Relaxed structures: amorphous Sn54Mg30Zn16 oxide

A learned potential made each cell by melting and quenching, and DFT then relaxed it at 0 K.

A cell of the glass, with its volume free (Mg12O60Sn21Zn6), relaxed in r2SCAN+rVV10:
99
Lattice="10.599 0 0 0 10.599 0 0 0 10.599" pbc="T T T"
O 8.702 2.866 0.005
Sn 3.889 7.482 0.037
Sn 2.545 3.459 0.075
Mg 6.865 7.917 0.245
Mg 0.333 9.13 0.162
O 3.938 1.874 0.287
O 3.331 5.289 0.621
O 4.172 9.45 0.703
O 9.523 10.562 0.727
O 6.704 1.371 0.832
O 6.298 3.928 0.833
O 1.713 10.394 1.121
Sn 1.289 6.286 1.15
Mg 0.432 1.279 1.383
O 5.396 7.071 1.352
O 10.297 7.468 1.369
Zn 5.116 5.154 1.696
Sn 7.806 2.885 1.95
O 1.722 2.98 1.942
Mg 5.353 0.331 1.968
O 8.947 4.701 2.003
O 7.599 8.393 2.07
O 2.853 7.31 2.159
Sn 8.687 6.65 2.304
Sn 2.812 9.317 2.395
Zn 8.632 10.245 2.442
O 9.545 2.1 2.526
Mg 10.551 3.775 2.789
O 1.061 5.413 3
O 4.303 1.519 3.132
O 6.934 0.554 3.248
O 6.754 6.017 3.25
O 4.172 4.436 3.304
Sn 5.903 7.879 3.315
O 4.632 9.427 3.279
Sn 2.868 2.705 3.565
Mg 2.91 5.98 3.617
O 1.301 9.086 3.597
O 6.886 3.368 3.708
O 1.388 1.455 4.162
O 9.332 6.919 4.196
O 9.256 10.249 4.281
Mg 5.726 1.911 4.381
O 4.591 6.759 4.537
Sn 5.686 4.907 4.71
O 10.179 4.015 4.825
O 7.069 8.478 4.81
Sn 0.591 10.278 4.95
Zn 8.338 3.635 5.111
Sn 0.194 5.927 5.052
Sn 7.354 10.44 5.087
O 2.348 3.802 5.215
O 2.002 6.626 5.208
O 5.517 0.498 5.674
Mg 0.753 2.705 5.742
O 5.041 3.191 5.814
O 7.85 1.89 5.904
Mg 8.652 7.868 5.903
O 7.121 4.906 6.102
O 2.461 9.403 6.156
Sn 3.534 7.28 6.305
O 10.423 8.928 6.27
O 0.212 0.985 6.438
O 5.009 8.584 6.655
O 4.346 5.478 6.83
O 10.018 6.476 6.817
Sn 4.015 10.508 6.756
O 2.993 1.601 7.028
Sn 3.344 3.628 6.997
O 7.787 9.866 7.001
Zn 9.02 0.79 7.072
Zn 6.694 2.93 7.174
O 1.091 3.381 7.664
O 7.48 7.303 7.669
Mg 6.09 5.823 7.783
Sn 1.082 8.604 7.761
O 2.499 7.266 7.977
Zn 1.288 1.233 8.109
Sn 6.286 9.029 8.185
O 4.628 10.277 8.637
O 9.598 1.419 8.749
O 6.695 1.56 8.722
O 9.057 4.675 8.661
Sn 9.129 6.658 8.654
O 6.356 4.161 8.766
O 1.609 10.119 8.948
O 3.745 3.551 8.978
O 10.21 8.227 9.101
Sn 10.347 3.327 9.273
O 5.407 7.408 9.298
O 7.319 9.537 9.824
Sn 5.519 2.669 9.923
Sn 8.147 0.806 10.047
Mg 3.138 0.075 10.138
O 1.149 2.081 10.119
Mg 7.731 4.594 10.169
O 1.92 7.697 10.429
O 0.825 4.705 10.492
O 8.113 6.485 10.463

A cell of the glass, with its volume free (Mg12O60Sn21Zn6), relaxed in r2SCAN+rVV10:
99
Lattice="10.6664 0 0 0 10.6664 0 0 0 10.6664" pbc="T T T"
Sn 6.08 4.49 0.338
O 6.251 8.407 0.73
O 1.369 8.552 0.674
O 2.142 5.901 0.904
O 7.925 5.988 0.868
Zn 8.144 7.995 0.887
Sn 0.057 10.066 0.923
Sn 2.971 1.834 0.96
O 9.889 4.127 1.02
Zn 7.608 1.916 1.149
O 9.019 0.559 1.232
Zn 1.141 4.201 1.308
O 5.146 5.956 1.443
Zn 5.513 10.328 1.529
O 1.469 0.634 1.933
O 6.672 3.426 1.949
O 2.787 3.434 2.116
Zn 1.222 7.291 2.094
O 4.353 1.201 2.25
Mg 3.524 5.322 2.335
Sn 8.921 5.152 2.442
Sn 6.064 7.359 2.637
O 4.674 8.904 2.695
O 6.76 0.815 2.808
O 7.828 8.566 2.948
O 10.324 9.507 2.931
O 10.225 6.565 3.077
Sn 8.411 10.512 3.259
Sn 5.406 2.455 3.396
O 0.801 4.151 3.56
O 7.509 6.094 3.57
O 2.449 6.703 3.573
O 9.782 1.213 3.849
O 8.769 3.818 3.845
Sn 0.898 0.205 3.873
O 4.429 4.271 3.865
Mg 2.672 3.269 4.188
O 5.106 6.907 4.374
Mg 8.811 7.559 4.529
Sn 3.868 8.491 4.474
Sn 0.885 5.896 4.626
O 2.203 9.59 4.618
Sn 10.265 2.955 4.781
O 1.428 1.876 4.891
O 6.625 2.811 4.911
Mg 7.366 4.619 4.91
O 4.082 1.991 5.174
O 7.98 10.169 5.347
Mg 4 5.661 5.409
O 0.067 7.517 5.487
O 2.281 4.745 5.757
O 5.022 9.492 5.762
O 10.379 4.737 5.973
O 0.143 10.312 5.984
O 7.553 7.361 6.118
O 3.051 7.593 6.198
O 9.258 2.265 6.371
Sn 5.413 2.848 6.477
Sn 1.353 8.752 6.49
Mg 2.707 1.288 6.572
Sn 9.158 0.355 6.783
O 7.538 4.458 6.836
Sn 6.704 9.108 6.758
O 4.939 4.807 6.918
Sn 1.076 4.387 7.402
O 2.563 10.141 7.444
O 1.326 2.399 7.559
Sn 6.693 6.033 7.611
Mg 4.089 8.838 7.562
O 6.626 1.958 7.805
O 3.997 2.338 7.894
Mg 8.268 3.036 7.99
O 5.698 7.706 7.967
O 8.373 9.542 7.953
O 0.769 8.032 8.27
O 5.525 10.149 8.258
O 10.159 3.883 8.719
O 2.268 5.296 8.687
O 9.188 1.262 8.759
Mg 4.015 4.289 8.767
O 8.25 6.479 8.807
Mg 9.559 7.955 8.848
Sn 5.24 1.246 9.184
Sn 0.333 1.984 9.238
O 5.499 5.578 9.414
O 3.372 8.093 9.435
Zn 2.458 9.892 9.451
O 0.773 0.14 9.842
Mg 8.148 10.536 9.822
O 7.665 3.706 9.931
Sn 1.737 6.973 9.852
Sn 9.141 5.117 10.02
Mg 5.194 7.517 9.973
O 10.479 6.545 10.155
O 3.683 0.481 10.312
O 4.671 3.098 10.376
O 1.555 2.813 10.526
O 9.273 9.042 10.5
O 6.556 0.718 10.627

A cell of the glass, with its volume free (Mg11O60Sn21Zn7), relaxed in r2SCAN+rVV10:
99
Lattice="10.579 0 0 0 10.579 0 0 0 10.579" pbc="T T T"
Mg 7.782 8.165 0.101
Sn 5.568 10.204 0.098
Zn 9.424 5.27 0.164
Sn 10.497 2.108 0.28
Sn 4.845 6.567 0.436
Mg 1.838 5.311 0.481
O 0.518 6.752 0.592
Sn 6.529 3.311 0.896
O 0.143 3.965 1.015
O 4.744 8.497 1.034
O 1.757 9.221 1.008
O 7.262 9.851 1.022
O 1.557 1.287 1.118
O 4.027 0.478 1.241
O 8.542 6.796 1.25
O 3.211 6.03 1.783
O 8 4.163 2
O 9.704 1.517 2.081
O 5.865 6.097 2.092
Mg 10.252 7.401 2.209
Mg 3.105 8.181 2.236
Mg 0.476 10.462 2.284
O 6.843 1.766 2.373
O 4.954 3.488 2.384
Sn 8.159 0.217 2.545
O 9.547 9.226 2.562
Sn 3.114 1.462 2.702
Mg 9.731 3.627 2.773
Sn 7.641 5.973 2.882
O 2.341 3.193 3.121
O 1.411 7.92 3.347
Sn 3.672 4.867 3.394
O 9.878 5.81 3.442
O 1.702 0.383 3.686
O 7.075 9.548 3.803
Sn 5.979 2.777 3.991
O 3.781 9 3.98
O 4.529 1.181 4.117
O 7.137 4.547 4.423
Zn 5.386 10.061 4.439
O 9.154 0.35 4.463
O 1.957 5.164 4.481
O 4.693 6.012 4.635
O 9.931 3.117 4.653
O 7.917 7.059 4.686
Mg 1.247 3.402 4.836
Sn 0.758 6.648 4.795
Sn 8.699 8.99 4.909
Sn 1.969 9.403 4.937
O 4.347 3.496 5.061
O 6.991 1.79 5.326
Mg 4.426 7.714 5.355
O 0.034 8.541 5.402
Sn 8.392 5.276 5.81
Sn 8.993 1.8 5.861
Zn 3.435 1.946 5.939
O 2.492 7.676 5.958
Zn 4.516 4.987 6.338
O 10.254 5.852 6.283
O 2.578 0.076 6.411
O 5.429 9.213 6.351
O 1.628 2.741 6.638
O 8.466 3.595 6.887
O 8.253 8.896 6.919
O 10.103 0.496 7.008
Zn 6.361 2.424 7.082
O 2.624 5.191 7.205
O 4.828 6.904 7.298
O 4.643 1.684 7.451
O 7.704 6.291 7.485
Zn 4.29 10.367 7.459
Mg 1.268 1.014 7.733
O 7.816 1.326 7.714
Sn 6.5 8.037 7.72
O 5.483 4.064 7.814
Mg 9.766 6.922 7.916
Sn 2.883 7.016 7.897
Sn 1.197 4.112 8.154
O 1.043 7.656 8.211
Sn 8.81 10.311 8.456
Zn 8.692 2.802 8.728
O 0.122 2.536 8.882
Mg 6.688 5.179 8.901
O 10.344 5.288 8.928
O 2.73 1.629 9.108
Sn 4.24 2.994 9.133
O 6.86 9.55 9.074
O 4.102 9.795 9.308
O 0.985 10.205 9.254
O 9.337 8.464 9.411
O 2.568 4.103 9.669
O 6.401 7.016 9.667
O 3.147 6.869 9.86
O 7.873 3.983 9.98
Sn 0.727 8.337 10.03
O 9.06 0.903 10.106
O 5.666 1.865 10.23
Sn 2.593 0.116 10.365
O 5.237 4.545 10.391

A cell of the glass, with its volume free (Mg12O60Sn21Zn6), relaxed in r2SCAN+rVV10:
99
Lattice="10.7739 0 0 0 10.7739 0 0 0 10.7739" pbc="T T T"
Sn 3.731 2.926 0.035
O 2.412 6.737 0.246
Zn 7.171 2.792 0.365
Zn 6.75 6.546 0.393
O 6.525 10.356 0.368
Sn 10.164 1.471 0.596
Zn 9.32 4.789 0.637
Mg 1.57 4.888 0.948
Sn 0.745 7.721 0.862
Sn 8.174 9.286 0.938
Zn 3.138 10.332 1.045
O 5.46 2.602 1.112
O 2.821 1.451 1.159
O 8.829 2.747 1.336
Mg 4.056 6.315 1.346
O 3.512 4.363 1.498
O 9.87 8.323 1.847
O 0.687 3.333 1.877
O 1.659 9.243 1.894
O 6.959 7.924 2.022
O 6.023 5.399 2.112
O 0.221 0.778 2.248
O 1.052 6.295 2.325
O 9.046 5.408 2.486
O 8.49 10.524 2.491
Sn 1.805 1.876 2.842
Sn 5.092 3.687 2.764
O 4.184 10.018 2.823
Mg 10.454 9.844 3.006
Mg 9.858 3.587 3.071
O 3.698 7.331 3.056
Sn 7.386 6.323 3.347
Mg 5.645 8.755 3.332
Zn 4.973 0.752 3.732
O 3.679 2.237 3.69
Sn 10.494 6.558 3.691
Sn 2.577 8.957 3.679
O 6.33 2.277 3.813
Sn 8.021 0.667 4.12
O 1.829 0.026 4.251
O 8.93 2.434 4.265
O 4.371 4.659 4.326
O 8.845 7.389 4.355
O 5.909 7.22 4.525
O 0.981 2.403 4.617
O 10.476 4.798 4.63
O 0.68 8.195 4.589
O 6.366 10.233 4.621
O 7.241 5.022 4.888
O 9.734 10.436 4.871
Sn 4.003 6.512 4.972
Zn 3.945 3.154 5.457
Sn 7.506 3.17 5.51
O 3.37 8.434 5.467
Sn 0.539 0.651 5.729
O 2.177 5.769 5.66
Mg 9.568 8.59 5.832
Sn 0.994 4.034 5.886
O 7.704 1.138 6.112
Mg 6.683 6.449 6.194
O 5.667 3.14 6.439
O 7.601 8.258 6.387
Mg 1.751 8.262 6.526
Sn 6.948 10.156 6.767
O 2.709 3.348 6.88
O 8.757 3.81 6.906
O 4.756 6.078 6.899
O 0.257 2.229 6.993
O 0.745 9.942 7.051
Mg 2.994 5.258 7.503
O 9.906 7.333 7.519
O 5.469 0.406 7.677
O 0.747 4.809 7.848
O 8.694 9.909 7.967
O 7.329 6.017 8.091
O 2.298 7.101 8.117
Sn 5.362 2.384 8.212
Sn 8.092 7.982 8.394
O 6.156 8.848 8.413
Sn 8.219 4.189 8.706
Mg 5.472 5.773 8.749
Sn 0.752 2.934 8.798
Sn 0.469 6.646 8.822
Mg 10.495 10.194 8.936
O 7.124 2.52 9.135
O 4.586 4.033 9.112
O 4.338 1.389 9.63
Sn 5.347 10.279 9.597
O 0.569 1.173 9.736
O 9.816 3.456 9.702
Mg 3.397 7.691 9.681
O 0.452 8.475 9.772
O 2.042 3.725 10.063
O 3.65 9.511 10.183
O 5.005 6.734 10.352
O 8.173 7.744 10.354
O 7.563 4.814 10.523
O 10.725 5.908 10.617
O 9.389 10.543 10.669

A cell of the glass, with its volume free (Mg12O62Sn22Zn6), relaxed in r2SCAN+rVV10:
102
Lattice="10.8333 0 0 0 10.8333 0 0 0 10.8333" pbc="T T T"
O 2.042 8.706 0.066
O 4.847 0.499 0.227
O 4.806 8.119 0.264
O 7.933 4.051 0.411
O 7.852 1.314 0.5
Sn 9.528 2.786 0.68
O 10.736 4.428 0.736
Mg 1.391 0.664 0.894
O 2.288 2.448 0.885
Sn 8.724 10.358 0.928
O 6.861 9.442 0.988
O 10.283 0.949 1.347
Sn 6.069 1.566 1.375
O 5.641 3.422 1.702
Zn 4.172 4.989 1.711
O 2.91 6.735 1.716
O 5.849 6.075 1.849
O 10.697 7.345 1.786
Sn 5.754 8.025 2.15
Sn 1.658 8.223 2.104
Zn 10.367 5.433 2.334
Sn 7.189 4.62 2.377
O 1.359 10.174 2.368
O 8.745 3.177 2.642
O 9.311 9.638 2.683
Mg 2.379 2.719 2.84
O 8.568 5.923 2.792
O 6.246 0.678 3.076
O 3.223 4.423 3.242
Mg 9.131 7.719 3.175
O 4.354 8.73 3.396
Sn 10.656 0.099 3.499
O 0.385 4.492 3.705
O 7.172 8.106 3.661
O 3.443 1.275 3.756
O 0.837 1.837 3.781
Mg 4.696 10.63 3.926
O 1.715 7.62 4.04
O 6.089 4.422 4.201
O 9.17 1.171 4.33
Sn 10.005 3.057 4.305
Mg 1.677 5.624 4.548
Mg 7.314 0.964 4.689
Sn 4.228 4.249 4.95
O 9.789 7.591 5.085
O 0.651 10.353 5.233
Sn 3.256 8.04 5.274
O 6.263 10.308 5.443
Sn 2.392 1.14 5.452
O 2.62 3.239 5.491
O 8.722 4.422 5.487
O 3.475 6.042 5.476
Sn 7.228 8.482 5.607
O 3.415 10.066 5.562
Zn 6.868 4.998 5.826
O 7.21 2.21 6.196
O 10.53 2.79 6.239
O 0.728 5.45 6.358
Sn 9.637 6.024 6.436
O 5.173 8.198 6.381
Sn 10.772 8.907 6.477
O 4.399 1.311 6.582
O 7.464 6.682 6.582
O 8.662 9.505 6.591
O 5.182 4.177 6.849
O 1.87 8.084 6.824
Mg 1.356 3.583 6.911
Sn 4.899 10.231 6.993
Sn 8.822 2.916 7.232
O 1.715 1.558 7.284
Sn 5.796 2.265 7.667
O 10.123 7.438 7.811
Mg 1.677 6.34 7.878
O 9.273 1.145 8.007
O 9.251 4.77 8.091
Mg 5.618 7.238 8.063
O 0.42 9.902 8.157
Mg 8.107 10.48 8.237
O 6.237 0.337 8.372
O 2.267 4.262 8.448
Sn 0.34 1 8.604
O 3.695 6.703 8.588
O 7.351 3.153 8.652
O 4.06 9.6 8.717
Sn 4.187 4.67 8.807
O 6.809 8.675 8.783
O 6.001 5.626 9.087
Zn 8.776 8.076 9.1
Mg 2.104 9.519 9.095
O 4.645 2.753 9.244
Sn 7.796 4.983 9.517
O 10.712 2.577 9.809
O 1.875 0.494 9.86
O 1.271 6.255 9.852
O 9.099 9.836 9.927
Sn 5.603 9.687 10.086
Zn 3.386 1.712 10.248
O 8.652 6.605 10.302
Mg 1.507 4.059 10.409
Sn 3.074 6.98 10.567
O 3.545 4.949 10.721
Zn 10.497 6.464 10.778

A cell of the glass, with its volume free (Mg12O61Sn21Zn7), relaxed in r2SCAN+rVV10:
101
Lattice="10.7478 0 0 0 10.7478 0 0 0 10.7478" pbc="T T T"
O 0.059 1.515 0.145
Sn 6.057 5.6 0.318
O 3.35 7.235 0.272
O 8.625 10.235 0.487
Sn 9.612 5.686 0.585
O 4.303 4.668 0.729
O 2.442 0.819 0.765
Mg 2.366 5.374 1.024
O 7.742 4.978 1.17
Sn 4.399 0.131 1.332
Zn 8.281 8.634 1.352
Sn 8.793 1.21 1.466
Sn 1.277 2.322 1.57
O 5.827 7.027 1.771
Zn 1.248 9.424 1.782
O 3.177 9.427 2.029
O 10.114 2.758 2.215
Mg 4.328 3.279 2.155
Sn 3.971 7.641 2.18
O 2.395 3.693 2.426
O 7.163 1.867 2.509
O 10.133 5.821 2.549
O 5.913 10.08 2.563
Mg 7.228 3.815 2.715
O 2.53 6.359 2.813
O 4.294 1.454 2.872
O 9.461 0.069 3.08
O 8.271 8.092 3.09
O 5.453 4.25 3.27
O 1.387 1.184 3.357
O 0.55 8.707 3.353
Mg 10.208 4.11 3.67
Mg 6.52 8.377 3.762
Sn 6.033 0.828 3.983
Zn 8.544 6.32 3.962
Sn 1.037 6.962 4.129
O 4.7 7.676 4.078
O 8.319 4.327 4.194
Mg 2.578 4.382 4.195
Mg 9.522 9.003 4.171
Mg 5.367 5.779 4.38
Sn 10.455 0.867 4.585
O 0.88 5.053 4.719
O 3.693 10.096 4.722
Sn 2.803 1.053 4.851
O 6.942 6.728 4.981
O 10.123 2.674 5.186
O 10.023 7.289 5.241
O 7.495 1.481 5.304
O 6.356 9.81 5.349
O 4.746 1.706 5.405
O 3.842 5.071 5.487
O 2.454 2.9 5.615
O 2.345 7.597 5.636
O 1.17 0.233 5.827
O 9.372 10.241 5.798
Sn 4.413 8.703 5.854
Sn 8.194 3.341 5.971
Sn 4.386 3.377 6.529
Zn 0.64 3.637 6.494
O 6.326 4.071 6.557
O 9.546 4.6 6.736
Sn 7.585 0.011 6.818
Zn 6.597 6.091 6.791
O 4.827 7.02 6.929
Sn 2.9 6.221 7.007
Sn 9.957 6.528 7.121
Zn 0.184 9.838 7.095
O 1.023 5.61 7.565
O 8.43 2.197 7.684
O 8.118 6.552 7.811
O 4.829 9.369 7.779
O 6.28 0.989 8.022
O 3.574 4.664 8.119
O 3.967 2.229 8.159
O 10.608 8.193 8.168
O 0.753 2.809 8.274
O 8.025 9.545 8.312
O 2.66 7.562 8.497
O 2.683 10.538 8.616
O 10.423 0.271 8.671
Sn 4.585 0.389 8.794
Zn 7.56 7.858 9.031
Mg 6.918 2.473 9.137
Sn 9.799 2.351 9.169
Mg 0.964 4.531 9.274
Sn 4.302 8.089 9.395
O 5.969 4.1 9.619
O 5.942 7.01 9.632
Mg 9.53 9.487 9.637
Mg 1.143 7.667 9.686
Sn 1.32 0.321 9.849
Sn 4.007 3.486 9.778
O 9.816 4.315 9.863
O 4.836 9.79 10.383
O 8.255 2.075 10.46
O 4.833 1.658 10.6
O 2.129 3.566 10.586
O 8.845 7.461 10.618
O 0.8 6.055 10.714
O 0.713 9.323 10.685
